Relaxed structures: monolayer PtTe2 on Tl(10-10)

The learned potential PET-MAD placed the sheet on the contact. DFT then relaxed the sheet and the contact's outer planes.

The sheet on a slab of the contact (Pt11Te22Tl48), relaxed in r2SCAN+rVV10:
81
Lattice="0 6.8565 0 -21.7723 -3.4282 0 0 0 26.7709" pbc="T T F"
Tl -19.051 -1.714 7.03
Tl -13.608 -1.714 7.03
Tl -19.051 1.714 7.03
Tl -13.608 1.714 7.03
Tl -8.165 1.714 7.03
Tl -2.721 1.714 7.03
Tl -8.165 5.142 7.03
Tl -2.721 5.142 7.03
Tl -16.329 0 8.033
Tl -10.886 0 8.033
Tl -5.443 0 8.033
Tl 0 0 8.033
Tl -16.329 3.428 8.033
Tl -10.886 3.428 8.033
Tl -5.443 3.428 8.033
Tl 0 3.428 8.033
Tl -19.051 0 10.066
Tl -13.608 0 10.066
Tl -8.165 0 10.066
Tl -2.721 0 10.066
Tl -19.051 3.428 10.066
Tl -13.608 3.428 10.066
Tl -8.165 3.428 10.066
Tl -2.721 3.428 10.066
Tl -16.329 -1.714 11.139
Tl -10.886 -1.714 11.139
Tl -16.329 1.714 11.139
Tl -10.886 1.714 11.139
Tl -5.443 1.714 11.139
Tl 0 1.714 11.139
Tl -5.443 5.142 11.139
Tl 0 5.142 11.139
Tl -19.003 -1.487 13.241
Tl -13.628 -1.507 13.188
Tl -19.096 1.936 13.21
Tl -8.144 1.919 13.188
Tl -2.76 1.947 13.245
Tl -2.672 5.359 13.208
Tl -13.586 1.943 13.269
Tl -8.175 5.374 13.271
Tl -21.762 0.102 14.133
Tl -5.406 0.114 14.148
Tl -16.351 3.537 14.141
Tl -10.918 0.137 14.166
Tl -16.308 0.18 14.198
Tl -0.001 0.196 14.207
Tl -10.848 3.572 14.171
Tl -5.464 3.602 14.194
Te -19.845 -1.703 16.89
Te -15.886 -1.691 16.941
Te -11.933 -1.697 16.921
Te -17.869 1.727 16.898
Te -13.908 1.724 16.894
Te -9.949 1.733 16.926
Te -5.997 1.736 16.939
Te -2.036 1.725 16.89
Te -7.973 5.152 16.895
Te -4.012 5.156 16.903
Te -0.056 5.167 16.943
Pt -17.875 -0.556 18.324
Pt -9.948 -0.564 18.326
Pt -5.994 -0.567 18.324
Pt -13.906 -0.546 18.335
Pt -19.841 2.877 18.325
Pt -15.888 2.86 18.322
Pt -11.935 2.865 18.327
Pt -7.974 2.883 18.337
Pt -4.007 2.87 18.324
Pt -0.055 2.86 18.319
Pt -2.041 6.307 18.328
Te -19.851 0.585 19.731
Te -11.924 0.581 19.75
Te -7.972 0.585 19.733
Te -4.018 0.583 19.741
Te -17.864 4.012 19.737
Te -13.912 4.013 19.732
Te -2.031 4.013 19.73
Te -15.896 0.579 19.754
Te -0.054 0.579 19.752
Te -9.959 4.009 19.752
Te -5.985 4.007 19.755

The sheet on a slab of the contact (Pt11Te22Tl64), relaxed in r2SCAN+rVV10:
97
Lattice="0 6.8565 0 -21.7723 -3.4282 0 0 0 29.9115" pbc="T T F"
Tl -19.051 0 7.125
Tl -13.608 0 7.125
Tl -8.165 0 7.125
Tl -2.721 0 7.125
Tl -19.051 3.428 7.125
Tl -13.608 3.428 7.125
Tl -8.165 3.428 7.125
Tl -2.721 3.428 7.125
Tl -16.329 -1.714 8.175
Tl -10.886 -1.714 8.175
Tl -16.329 1.714 8.175
Tl -10.886 1.714 8.175
Tl -5.443 1.714 8.175
Tl 0 1.714 8.175
Tl -5.443 5.142 8.175
Tl 0 5.142 8.175
Tl -19.051 -1.714 10.186
Tl -13.608 -1.714 10.186
Tl -19.051 1.714 10.186
Tl -13.608 1.714 10.186
Tl -8.165 1.714 10.186
Tl -2.721 1.714 10.186
Tl -8.165 5.142 10.186
Tl -2.721 5.142 10.186
Tl -16.329 0 11.214
Tl -10.886 0 11.214
Tl -5.443 0 11.214
Tl 0 0 11.214
Tl -16.329 3.428 11.214
Tl -10.886 3.428 11.214
Tl -5.443 3.428 11.214
Tl 0 3.428 11.214
Tl -19.051 0 13.24
Tl -13.608 0 13.24
Tl -8.165 0 13.24
Tl -2.721 0 13.24
Tl -19.051 3.428 13.24
Tl -13.608 3.428 13.24
Tl -8.165 3.428 13.24
Tl -2.721 3.428 13.24
Tl -16.329 -1.714 14.259
Tl -10.886 -1.714 14.259
Tl -16.329 1.714 14.259
Tl -10.886 1.714 14.259
Tl -5.443 1.714 14.259
Tl 0 1.714 14.259
Tl -5.443 5.142 14.259
Tl 0 5.142 14.259
Tl -19.075 -1.706 16.397
Tl -13.597 -1.711 16.417
Tl -19.026 1.722 16.409
Tl -13.62 1.705 16.382
Tl -8.171 1.72 16.416
Tl -2.698 1.715 16.396
Tl -8.156 5.13 16.381
Tl -2.743 5.155 16.408
Tl -16.348 -0.04 17.229
Tl -21.766 3.393 17.217
Tl -5.416 3.39 17.234
Tl -10.853 -0.027 17.271
Tl -5.469 -0.009 17.298
Tl -16.311 3.425 17.302
Tl -10.919 3.396 17.266
Tl -0.005 3.44 17.312
Te -17.879 -1.898 19.992
Te -13.91 -1.904 19.987
Te -19.844 1.527 19.984
Te -11.942 1.54 20.014
Te -7.978 1.524 19.987
Te -4.01 1.533 19.996
Te -15.889 1.551 20.035
Te -0.06 1.553 20.038
Te -9.949 4.971 20.019
Te -6.003 4.977 20.032
Te -2.044 4.954 19.983
Pt -15.892 -0.759 21.406
Pt -11.939 -0.755 21.416
Pt -19.845 -0.747 21.422
Pt -7.978 -0.743 21.433
Pt -17.879 2.677 21.42
Pt -13.911 2.685 21.432
Pt -9.952 2.672 21.414
Pt -5.998 2.67 21.408
Pt -2.044 2.682 21.425
Pt -4.011 6.104 21.418
Pt -0.059 6.098 21.401
Te -19.862 -3.044 22.826
Te -17.862 0.386 22.83
Te -13.919 0.382 22.828
Te -9.967 0.391 22.839
Te -5.987 0.392 22.84
Te -2.029 0.383 22.825
Te -15.901 3.822 22.841
Te -11.923 3.818 22.838
Te -7.973 3.809 22.828
Te -4.029 3.816 22.831
Te -0.057 3.823 22.838
